Relaxed structures: P63/mmc Nb2GaC(0001) on P6/mmm SrAg5(0001)

13 cells of Nb2GaC(0001) on 4 of SrAg5(0001), with [2-750] along [11-20]; the film is strained by +1.1% and +1.1% in the plane and −1.0% along its normal. The learned potential PET-MAD placed the film on the substrate, for up to three pairs of terminations. DFT then relaxed up to 6 Å on each side of the interface, with the rest of the substrate held and the rest of the film rigid, and the same atoms of each slab alone.

The interface (60 Ag, 26 C, 26 Ga, 52 Nb and 12 Sr atoms), relaxed in r2SCAN+rVV10:
176
Lattice="11.3937 0 0 -5.6969 9.8673 0 0 0 38.4" pbc="T T F"
Ag 2.848 1.652 6.729
Ag 8.545 1.652 6.729
Ag -0.002 3.29 6.725
Ag 5.694 3.29 6.725
Ag 0 6.586 6.729
Ag 5.697 6.586 6.729
Ag -2.851 8.224 6.725
Ag 2.846 8.224 6.725
Sr 0.002 0.004 6.964
Sr 5.699 0.004 6.964
Sr -2.847 4.938 6.964
Sr 2.85 4.938 6.964
Ag -1.425 2.467 9.037
Ag 1.424 2.467 9.037
Ag 4.272 2.467 9.037
Ag 7.121 2.467 9.037
Ag -0.003 4.931 9.036
Ag 5.694 4.931 9.036
Ag -4.273 7.4 9.037
Ag -1.424 7.401 9.037
Ag 1.424 7.4 9.037
Ag 4.273 7.401 9.037
Ag -2.851 9.865 9.036
Ag 2.846 9.865 9.036
Sr 0 0 11.32
Sr 5.697 0 11.32
Ag 2.848 1.645 11.32
Ag 8.545 1.645 11.32
Ag 0 3.289 11.32
Ag 5.697 3.289 11.32
Sr -2.848 4.934 11.32
Sr 2.848 4.934 11.32
Ag 0 6.578 11.32
Ag 5.697 6.578 11.32
Ag -2.848 8.223 11.32
Ag 2.848 8.223 11.32
Ag 8.533 0.04 13.602
Ag 1.417 2.422 13.584
Ag 4.244 2.443 13.6
Ag 7.076 2.494 13.593
Ag 9.94 2.489 13.597
Ag 0.033 4.942 13.588
Ag 5.665 4.939 13.597
Ag -1.385 7.385 13.591
Ag 1.47 7.423 13.604
Ag 4.296 7.433 13.598
Ag 7.139 7.367 13.602
Ag -2.844 9.813 13.604
Sr 0.003 0.069 15.638
Sr -2.776 4.89 15.639
Sr 2.788 4.899 15.633
Ag 0.023 3.283 15.843
Ag 2.854 1.467 15.895
Ag 8.35 1.719 15.899
Ag 5.531 3.308 15.894
Ag 5.693 6.574 15.906
Ag 0.142 6.676 15.894
Ag -2.758 8.059 15.896
Ag 2.964 8.362 15.901
Sr -0.008 9.861 16.975
Ag 1.085 2.027 18.11
Ag -1.622 2.976 18.101
Ag 0.555 4.842 18.109
Ag 8.796 0.313 18.176
Ag 3.88 2.527 18.17
Ag 6.884 3.054 18.191
Ag 4.59 5.315 18.175
Ag 7.343 6.247 18.175
Ag -1.267 7.028 18.177
Ag 2.079 7.29 18.191
Ag 5.153 8.159 18.175
Ag -3.268 9.342 18.193
Nb 10.555 0.262 20.467
Nb 2.22 1.029 20.517
Nb 5.276 1.745 20.515
Nb 8.33 2.479 20.512
Nb -0.001 3.282 20.516
Nb 3.032 4.058 20.468
Nb 6.145 4.785 20.484
Nb -2.2 5.513 20.461
Nb 0.829 6.334 20.516
Nb 3.921 7.069 20.488
Nb -4.38 7.851 20.486
Nb -1.309 8.623 20.523
Nb 1.715 9.342 20.509
C 4.803 3.535 21.632
C 2.611 5.814 21.649
C 5.696 6.566 21.634
C -2.623 7.309 21.627
C 3.511 8.86 21.625
C 3.951 0.51 21.692
C 7.018 1.239 21.688
C 10.093 2.004 21.675
C 1.75 2.788 21.681
C 7.889 4.273 21.652
C -0.454 5.041 21.678
C 0.422 8.086 21.696
C -4.807 9.615 21.656
Nb 8.778 0.733 22.882
Nb 0.447 1.5 22.89
Nb 3.513 2.28 22.884
Nb 6.572 3.024 22.88
Nb -1.756 3.778 22.887
Nb 1.32 4.551 22.89
Nb 4.387 5.303 22.867
Nb 7.45 6.058 22.867
Nb -0.893 6.812 22.885
Nb 2.199 7.579 22.881
Nb 5.263 8.335 22.868
Nb -3.065 9.089 22.882
Nb 0.003 9.855 22.907
Ga 10.518 0.242 25.033
Ga 2.192 1.001 25.033
Ga 5.259 1.76 25.033
Ga 8.327 2.519 25.033
Ga 0.001 3.278 25.033
Ga 3.068 4.037 25.033
Ga 6.136 4.796 25.033
Ga -2.191 5.555 25.033
Ga 0.877 6.314 25.033
Ga 3.945 7.073 25.033
Ga -4.382 7.832 25.033
Ga -1.314 8.591 25.033
Ga 1.753 9.35 25.033
Nb 8.761 0.748 27.177
Nb 0.435 1.507 27.177
Nb 3.503 2.266 27.177
Nb 6.57 3.025 27.177
Nb -1.756 3.784 27.177
Nb 1.311 4.543 27.177
Nb 4.379 5.302 27.177
Nb 7.447 6.061 27.177
Nb -0.88 6.82 27.177
Nb 2.188 7.579 27.177
Nb 5.255 8.338 27.177
Nb -3.071 9.097 27.177
Nb -0.003 9.856 27.177
C 3.94 0.494 28.385
C 7.007 1.253 28.385
C 10.075 2.012 28.385
C 1.749 2.771 28.385
C 4.816 3.53 28.385
C 7.884 4.289 28.385
C -0.442 5.048 28.385
C 2.625 5.807 28.385
C 5.693 6.566 28.385
C -2.633 7.325 28.385
C 0.434 8.084 28.385
C 3.502 8.843 28.385
C -4.825 9.602 28.385
Nb 10.515 0.24 29.596
Nb 2.189 0.999 29.596
Nb 5.256 1.758 29.596
Nb 8.324 2.518 29.596
Nb -0.002 3.277 29.596
Nb 3.065 4.036 29.596
Nb 6.133 4.795 29.596
Nb -2.193 5.554 29.596
Nb 0.874 6.313 29.596
Nb 3.942 7.072 29.596
Nb -4.385 7.831 29.596
Nb -1.317 8.59 29.596
Nb 1.75 9.349 29.596
Ga 8.769 0.743 31.684
Ga 0.443 1.502 31.684
Ga 3.51 2.261 31.684
Ga 6.578 3.02 31.684
Ga -1.748 3.779 31.684
Ga 1.319 4.538 31.684
Ga 4.387 5.297 31.684
Ga 7.454 6.056 31.684
Ga -0.872 6.815 31.684
Ga 2.196 7.574 31.684
Ga 5.263 8.333 31.684
Ga -3.063 9.092 31.684
Ga 0.004 9.851 31.684

The strained slab of P63/mmc Nb2GaC(0001) alone (26 C, 26 Ga and 52 Nb atoms), relaxed in r2SCAN+rVV10:
104
Lattice="11.3937 0 0 -5.6969 9.8673 0 0 0 25.6" pbc="T T F"
Nb 10.516 0.248 7.21
Nb 2.19 1.007 7.21
Nb 5.258 1.766 7.21
Nb 8.325 2.526 7.21
Nb -0.001 3.284 7.21
Nb 3.067 4.043 7.21
Nb 6.134 4.802 7.21
Nb -2.192 5.562 7.21
Nb 0.875 6.32 7.21
Nb 3.943 7.08 7.21
Nb -4.383 7.838 7.21
Nb -1.316 8.598 7.21
Nb 1.752 9.357 7.21
C 3.95 0.496 8.338
C 7.018 1.256 8.338
C 10.085 2.014 8.338
C 1.759 2.774 8.338
C 4.827 3.532 8.338
C 7.894 4.292 8.338
C -0.432 5.05 8.338
C 2.636 5.81 8.338
C 5.703 6.569 8.338
C -2.623 7.328 8.338
C 0.445 8.087 8.338
C 3.512 8.846 8.338
C -4.814 9.605 8.338
Nb 8.778 0.745 9.566
Nb 0.452 1.504 9.565
Nb 3.519 2.263 9.566
Nb 6.587 3.022 9.566
Nb -1.739 3.781 9.566
Nb 1.328 4.54 9.566
Nb 4.396 5.299 9.566
Nb 7.463 6.058 9.566
Nb -0.863 6.817 9.566
Nb 2.205 7.576 9.566
Nb 5.272 8.335 9.566
Nb -3.054 9.094 9.566
Nb 0.014 9.853 9.565
Ga 10.523 0.242 11.719
Ga 2.197 1.001 11.719
Ga 5.265 1.76 11.719
Ga 8.332 2.519 11.719
Ga 0.006 3.278 11.719
Ga 3.074 4.037 11.719
Ga 6.141 4.796 11.719
Ga -2.185 5.555 11.719
Ga 0.882 6.314 11.719
Ga 3.95 7.073 11.719
Ga -4.376 7.832 11.719
Ga -1.309 8.591 11.719
Ga 1.759 9.35 11.719
Nb 8.766 0.748 13.863
Nb 0.44 1.507 13.863
Nb 3.508 2.266 13.863
Nb 6.575 3.025 13.863
Nb -1.751 3.784 13.863
Nb 1.317 4.543 13.863
Nb 4.384 5.302 13.863
Nb 7.452 6.061 13.863
Nb -0.874 6.82 13.863
Nb 2.193 7.579 13.863
Nb 5.261 8.338 13.863
Nb -3.066 9.097 13.863
Nb 0.002 9.856 13.863
C 3.945 0.494 15.071
C 7.013 1.253 15.071
C 10.08 2.012 15.071
C 1.754 2.771 15.071
C 4.822 3.53 15.071
C 7.889 4.289 15.071
C -0.437 5.048 15.071
C 2.63 5.807 15.071
C 5.698 6.566 15.071
C -2.628 7.325 15.071
C 0.439 8.084 15.071
C 3.507 8.843 15.071
C -4.819 9.602 15.071
Nb 10.52 0.24 16.282
Nb 2.194 0.999 16.282
Nb 5.262 1.758 16.282
Nb 8.329 2.518 16.282
Nb 0.003 3.277 16.282
Nb 3.071 4.036 16.282
Nb 6.138 4.795 16.282
Nb -2.188 5.554 16.282
Nb 0.879 6.313 16.282
Nb 3.947 7.072 16.282
Nb -4.379 7.831 16.282
Nb -1.312 8.59 16.282
Nb 1.756 9.349 16.282
Ga 8.774 0.743 18.369
Ga 0.448 1.502 18.369
Ga 3.515 2.261 18.369
Ga 6.583 3.02 18.369
Ga -1.743 3.779 18.369
Ga 1.324 4.538 18.369
Ga 4.392 5.297 18.369
Ga 7.459 6.056 18.369
Ga -0.867 6.815 18.369
Ga 2.201 7.574 18.369
Ga 5.268 8.333 18.369
Ga -3.058 9.092 18.369
Ga 0.01 9.851 18.369

The interface (60 Ag, 26 C, 26 Ga, 52 Nb and 12 Sr atoms), relaxed in r2SCAN+rVV10:
176
Lattice="11.3937 0 0 -5.6969 9.8673 0 0 0 38.4" pbc="T T F"
Ag 2.843 0.004 6.653
Ag 8.54 0.004 6.653
Ag 1.418 2.469 6.652
Ag 4.268 2.471 6.651
Ag 7.115 2.469 6.652
Ag 9.965 2.471 6.651
Ag -0.006 4.938 6.653
Ag 5.691 4.938 6.653
Ag -1.43 7.403 6.652
Ag 1.419 7.405 6.651
Ag 4.267 7.403 6.652
Ag 7.116 7.405 6.651
Sr 0.004 0.002 8.787
Sr 5.7 0.002 8.787
Sr -2.845 4.936 8.787
Sr 2.852 4.936 8.787
Ag 2.849 1.65 8.907
Ag 8.546 1.65 8.907
Ag 0.004 3.293 8.907
Ag 5.701 3.293 8.907
Ag 0.001 6.583 8.907
Ag 5.698 6.583 8.907
Ag -2.845 8.226 8.907
Ag 2.852 8.226 8.907
Ag 2.848 0 11.166
Ag 8.545 0 11.166
Ag -1.424 2.467 11.166
Ag 1.424 2.467 11.166
Ag 4.273 2.467 11.166
Ag 7.121 2.467 11.166
Ag 0 4.934 11.166
Ag 5.697 4.934 11.166
Ag -4.273 7.4 11.166
Ag -1.424 7.4 11.166
Ag 1.424 7.4 11.166
Ag 4.273 7.4 11.166
Sr 0 0.026 13.312
Sr 8.549 4.907 13.317
Sr 2.883 4.959 13.31
Sr -0.03 9.845 13.318
Ag 5.709 6.638 13.444
Ag 2.837 8.254 13.448
Ag 8.495 1.635 13.462
Ag 2.855 1.683 13.458
Ag 0.067 3.293 13.459
Ag 5.721 3.257 13.462
Ag -0.012 6.548 13.454
Ag -2.863 8.168 13.45
Ag -1.386 2.446 15.691
Ag 5.665 4.998 15.664
Ag -1.404 7.395 15.717
Ag 1.398 7.385 15.732
Ag 4.21 7.412 15.689
Ag -2.788 9.83 15.665
Ag 8.552 0.016 15.759
Ag 1.463 2.389 15.76
Ag 4.329 2.473 15.773
Ag 7.176 2.547 15.765
Ag 0.025 4.892 15.758
Ag 7.11 7.407 15.787
Sr 5.84 0.093 17.49
Sr 2.765 4.786 17.496
Sr -2.766 5.03 17.485
Sr 5.709 9.787 17.482
Ag 3.054 1.337 18.093
Ag 0.022 3.027 18.13
Ag 5.93 3.701 18.081
Ag -0.066 6.544 18.146
Ag 5.326 6.674 18.123
Ag 2.688 8.162 18.14
Ag 8.712 1.778 18.174
Ag -2.674 8.261 18.157
Nb 7.594 0.561 20.547
Nb -0.734 1.372 20.548
Nb 0.159 4.45 20.546
Nb 4.139 8.19 20.545
Nb -4.235 8.918 20.548
Nb 2.29 2.161 20.568
Nb 5.372 2.815 20.568
Nb 8.475 3.602 20.558
Nb 3.255 5.179 20.618
Nb 6.331 5.869 20.556
Nb -2.013 6.671 20.564
Nb 1.054 7.45 20.566
Nb -1.206 9.706 20.564
C 9.358 0.081 21.707
C 1.026 0.847 21.709
C 4.052 1.591 21.735
C 7.151 2.345 21.7
C -1.156 3.14 21.704
C 1.899 3.918 21.743
C 5 4.623 21.72
C 8.067 5.387 21.744
C 2.8 6.94 21.733
C 5.876 7.653 21.727
C -2.482 8.429 21.739
C 0.571 9.192 21.74
C -0.277 6.184 21.755
Nb 8.918 1.849 22.939
Nb 5.421 9.448 22.942
Nb 2.773 0.339 22.953
Nb 5.85 1.089 22.95
Nb 0.582 2.622 22.951
Nb 3.659 3.37 22.956
Nb 6.734 4.115 22.952
Nb -1.593 4.884 22.951
Nb 1.476 5.663 22.963
Nb 4.557 6.408 22.955
Nb -3.783 7.161 22.958
Nb -0.72 7.931 22.962
Nb 2.361 8.691 22.954
Ga 7.606 0.592 25.101
Ga -0.72 1.351 25.101
Ga 2.347 2.11 25.101
Ga 5.415 2.869 25.101
Ga 8.482 3.628 25.101
Ga 0.156 4.388 25.101
Ga 3.224 5.146 25.101
Ga 6.291 5.905 25.101
Ga -2.035 6.664 25.101
Ga 1.033 7.424 25.101
Ga 4.1 8.183 25.101
Ga -4.226 8.942 25.101
Ga -1.158 9.701 25.101
Nb 2.782 0.339 27.245
Nb 5.849 1.098 27.245
Nb 8.917 1.857 27.245
Nb 0.591 2.616 27.245
Nb 3.658 3.375 27.245
Nb 6.726 4.134 27.245
Nb -1.601 4.894 27.245
Nb 1.467 5.652 27.245
Nb 4.535 6.412 27.245
Nb -3.792 7.17 27.245
Nb -0.724 7.93 27.245
Nb 2.343 8.689 27.245
Nb 5.411 9.448 27.245
C 9.354 0.086 28.453
C 1.028 0.845 28.453
C 4.096 1.604 28.453
C 7.163 2.363 28.453
C -1.163 3.122 28.453
C 1.904 3.881 28.453
C 4.972 4.64 28.453
C 8.04 5.399 28.453
C -0.287 6.158 28.453
C 2.781 6.917 28.453
C 5.848 7.676 28.453
C -2.478 8.435 28.453
C 0.59 9.194 28.453
Nb 7.603 0.591 29.664
Nb -0.723 1.35 29.664
Nb 2.344 2.109 29.664
Nb 5.412 2.868 29.664
Nb 8.479 3.627 29.664
Nb 0.153 4.386 29.664
Nb 3.221 5.145 29.664
Nb 6.288 5.904 29.664
Nb -2.038 6.663 29.664
Nb 1.03 7.422 29.664
Nb 4.097 8.181 29.664
Nb -4.229 8.941 29.664
Nb -1.161 9.699 29.664
Ga 2.789 0.335 31.751
Ga 5.857 1.094 31.751
Ga 8.925 1.853 31.751
Ga 0.598 2.612 31.751
Ga 3.666 3.371 31.751
Ga 6.733 4.13 31.751
Ga -1.593 4.889 31.751
Ga 1.475 5.648 31.751
Ga 4.542 6.407 31.751
Ga -3.784 7.166 31.751
Ga -0.716 7.925 31.751
Ga 2.351 8.684 31.751
Ga 5.419 9.443 31.751

The interface (60 Ag, 26 C, 26 Ga, 52 Nb and 12 Sr atoms), relaxed in r2SCAN+rVV10:
176
Lattice="11.3937 0 0 -5.6969 9.8673 0 0 0 38.4" pbc="T T F"
Ag 2.848 1.652 6.925
Ag 8.545 1.652 6.925
Ag -0.002 3.29 6.922
Ag 5.694 3.29 6.922
Ag 0 6.586 6.925
Ag 5.697 6.586 6.925
Ag -2.851 8.224 6.922
Ag 2.846 8.224 6.922
Sr 0.002 0.004 7.161
Sr 5.699 0.004 7.161
Sr -2.847 4.938 7.161
Sr 2.85 4.938 7.161
Ag -1.425 2.467 9.233
Ag 1.424 2.467 9.233
Ag 4.272 2.467 9.233
Ag 7.121 2.467 9.233
Ag -0.003 4.931 9.233
Ag 5.694 4.931 9.233
Ag -4.273 7.4 9.233
Ag -1.424 7.401 9.233
Ag 1.424 7.4 9.233
Ag 4.273 7.401 9.233
Ag -2.851 9.865 9.233
Ag 2.846 9.865 9.233
Sr 0 0 11.517
Sr 5.697 0 11.517
Ag 2.848 1.645 11.517
Ag 8.545 1.645 11.517
Ag 0 3.289 11.517
Ag 5.697 3.289 11.517
Sr -2.848 4.934 11.517
Sr 2.848 4.934 11.517
Ag 0 6.578 11.517
Ag 5.697 6.578 11.517
Ag -2.848 8.223 11.517
Ag 2.848 8.223 11.517
Ag 2.82 0.056 13.824
Ag 7.109 2.433 13.785
Ag 9.935 2.42 13.816
Ag 1.363 2.475 13.81
Ag 4.246 2.498 13.791
Ag -0.036 4.935 13.795
Ag 5.731 4.94 13.791
Ag -1.406 7.435 13.788
Ag 1.447 7.37 13.793
Ag 4.334 7.396 13.808
Ag -4.238 7.451 13.82
Ag 2.877 9.813 13.824
Sr 5.7 0.008 15.678
Sr 2.851 4.933 15.671
Sr 8.54 4.938 15.674
Ag 8.44 1.48 16.129
Ag 2.721 1.827 16.131
Ag -0.213 3.306 16.117
Ag 5.705 3.283 16.093
Ag -0.001 6.588 16.129
Ag 5.885 6.588 16.13
Ag 2.959 8.025 16.119
Ag -2.704 8.389 16.12
Sr 0.004 0.003 16.989
Ag 6.413 1.722 18.344
Ag 3.983 3.462 18.334
Ag 6.696 4.705 18.339
Ag 3.197 0.484 18.416
Ag 9.401 2.526 18.415
Ag 1.098 3.068 18.42
Ag -1.191 5.327 18.373
Ag 1.68 6.175 18.372
Ag 4.508 6.895 18.421
Ag -3.593 7.399 18.426
Ag -0.497 8.239 18.377
Ag 2.493 9.284 18.42
Ga 5.008 0.256 20.301
Ga -0.335 1.694 20.286
Ga 8.68 4.202 20.296
Ga 3.423 5.424 20.299
Ga 4.415 8.741 20.285
Ga -4.051 9.337 20.289
Ga 7.997 1.113 20.376
Ga 2.657 2.399 20.376
Ga 5.695 3.295 20.405
Ga 0.495 4.827 20.388
Ga 6.434 6.383 20.377
Ga -1.764 7.034 20.39
Ga 1.276 7.883 20.388
Nb -0.002 0.005 22.51
Nb 3.073 0.74 22.493
Nb 6.147 1.522 22.513
Nb 9.217 2.299 22.492
Nb 0.878 3.032 22.501
Nb 3.934 3.786 22.511
Nb 7.002 4.572 22.509
Nb -1.315 5.306 22.515
Nb 1.756 6.081 22.514
Nb 4.791 6.84 22.492
Nb -3.517 7.593 22.501
Nb -0.449 8.356 22.514
Nb 2.631 9.118 22.5
C 9.639 0.525 23.703
C 1.325 1.265 23.705
C 4.382 2.02 23.706
C 7.457 2.796 23.704
C -0.867 3.551 23.718
C 2.187 4.305 23.712
C 5.247 5.073 23.704
C -3.07 5.83 23.712
C -0.004 6.585 23.713
C 3.057 7.353 23.716
C 6.121 8.097 23.704
C -2.197 8.849 23.715
C 0.879 9.62 23.712
Nb 4.819 0.262 24.924
Nb 7.892 1.028 24.922
Nb -0.436 1.782 24.921
Nb 2.631 2.532 24.922
Nb 5.695 3.299 24.922
Nb 8.762 4.057 24.923
Nb 0.441 4.815 24.927
Nb 3.502 5.576 24.924
Nb 6.562 6.336 24.921
Nb -1.759 7.09 24.927
Nb 1.311 7.856 24.925
Nb 4.376 8.614 24.92
Nb -3.947 9.367 24.92
Ga 11.389 0.004 27.053
Ga 3.063 0.763 27.053
Ga 6.131 1.522 27.053
Ga 9.198 2.281 27.053
Ga 0.872 3.04 27.053
Ga 3.94 3.799 27.053
Ga 7.007 4.558 27.053
Ga -1.319 5.317 27.053
Ga 1.748 6.076 27.053
Ga 4.816 6.835 27.053
Ga -3.51 7.595 27.053
Ga -0.443 8.353 27.053
Ga 2.625 9.113 27.053
Nb 4.817 0.261 29.202
Nb 7.884 1.02 29.202
Nb -0.442 1.779 29.202
Nb 2.626 2.538 29.202
Nb 5.693 3.297 29.202
Nb 8.761 4.056 29.202
Nb 0.434 4.815 29.202
Nb 3.502 5.574 29.202
Nb 6.57 6.333 29.202
Nb -1.757 7.092 29.202
Nb 1.311 7.851 29.202
Nb 4.378 8.61 29.202
Nb -3.948 9.369 29.202
C 9.636 0.513 30.387
C 1.31 1.272 30.387
C 4.378 2.031 30.387
C 7.445 2.79 30.387
C -0.881 3.549 30.387
C 2.186 4.308 30.387
C 5.254 5.067 30.387
C -3.072 5.826 30.387
C -0.005 6.585 30.387
C 3.063 7.344 30.387
C 6.13 8.103 30.387
C -2.196 8.862 30.387
C 0.872 9.621 30.387
Nb 11.389 0.007 31.542
Nb 3.062 0.766 31.542
Nb 6.13 1.525 31.542
Nb 9.197 2.284 31.542
Nb 0.871 3.043 31.542
Nb 3.939 3.802 31.542
Nb 7.006 4.561 31.542
Nb -1.32 5.32 31.542
Nb 1.748 6.079 31.542
Nb 4.815 6.838 31.542
Nb -3.511 7.597 31.542
Nb -0.443 8.356 31.542
Nb 2.624 9.115 31.542

The strained slab of P63/mmc Nb2GaC(0001) alone (26 C, 26 Ga and 52 Nb atoms), relaxed in r2SCAN+rVV10:
104
Lattice="11.3937 0 0 -5.6969 9.8673 0 0 0 25.6" pbc="T T F"
Ga 4.825 0.269 7.189
Ga 7.893 1.028 7.189
Ga -0.433 1.788 7.189
Ga 2.634 2.546 7.189
Ga 5.702 3.305 7.189
Ga 8.769 4.064 7.189
Ga 0.443 4.823 7.189
Ga 3.511 5.583 7.189
Ga 6.578 6.342 7.189
Ga -1.748 7.101 7.189
Ga 1.319 7.86 7.189
Ga 4.387 8.619 7.189
Ga -3.939 9.378 7.189
Nb 0 0.01 9.339
Nb 3.068 0.769 9.339
Nb 6.136 1.528 9.339
Nb 9.203 2.287 9.339
Nb 0.877 3.046 9.339
Nb 3.944 3.805 9.339
Nb 7.012 4.564 9.339
Nb -1.314 5.324 9.339
Nb 1.753 6.082 9.339
Nb 4.821 6.841 9.339
Nb -3.505 7.6 9.339
Nb -0.438 8.36 9.339
Nb 2.63 9.119 9.339
C 9.644 0.515 10.55
C 1.318 1.274 10.55
C 4.386 2.033 10.55
C 7.453 2.792 10.55
C -0.873 3.551 10.55
C 2.194 4.31 10.55
C 5.262 5.069 10.55
C -3.064 5.828 10.55
C 0.003 6.587 10.55
C 3.071 7.346 10.55
C 6.138 8.105 10.55
C -2.188 8.864 10.55
C 0.88 9.623 10.55
Nb 4.825 0.262 11.759
Nb 7.893 1.021 11.759
Nb -0.433 1.78 11.759
Nb 2.634 2.539 11.759
Nb 5.702 3.298 11.759
Nb 8.769 4.057 11.759
Nb 0.443 4.816 11.759
Nb 3.511 5.575 11.759
Nb 6.578 6.334 11.759
Nb -1.748 7.093 11.759
Nb 1.32 7.852 11.759
Nb 4.387 8.611 11.759
Nb -3.939 9.37 11.759
Ga -0.001 0.009 13.881
Ga 3.067 0.768 13.881
Ga 6.135 1.527 13.881
Ga 9.202 2.286 13.881
Ga 0.876 3.045 13.881
Ga 3.943 3.804 13.881
Ga 7.011 4.563 13.881
Ga -1.315 5.322 13.881
Ga 1.752 6.081 13.881
Ga 4.82 6.84 13.881
Ga -3.506 7.599 13.881
Ga -0.439 8.358 13.881
Ga 2.629 9.117 13.881
Nb 4.821 0.265 16.03
Nb 7.888 1.024 16.03
Nb -0.438 1.783 16.03
Nb 2.629 2.542 16.03
Nb 5.697 3.301 16.03
Nb 8.764 4.06 16.03
Nb 0.438 4.819 16.03
Nb 3.506 5.578 16.03
Nb 6.573 6.337 16.03
Nb -1.753 7.096 16.03
Nb 1.315 7.855 16.03
Nb 4.382 8.614 16.03
Nb -3.944 9.373 16.03
C 9.64 0.517 17.215
C 1.314 1.276 17.215
C 4.381 2.035 17.215
C 7.449 2.794 17.215
C -0.877 3.553 17.215
C 2.19 4.312 17.215
C 5.258 5.071 17.215
C -3.068 5.83 17.215
C -0.001 6.589 17.215
C 3.067 7.348 17.215
C 6.134 8.107 17.215
C -2.192 8.866 17.215
C 0.876 9.625 17.215
Nb -0.001 0.011 18.37
Nb 3.066 0.77 18.37
Nb 6.134 1.529 18.37
Nb 9.201 2.288 18.37
Nb 0.875 3.047 18.37
Nb 3.943 3.806 18.37
Nb 7.01 4.566 18.37
Nb -1.316 5.324 18.37
Nb 1.751 6.084 18.37
Nb 4.819 6.843 18.37
Nb -3.507 7.602 18.37
Nb -0.44 8.361 18.37
Nb 2.628 9.12 18.37
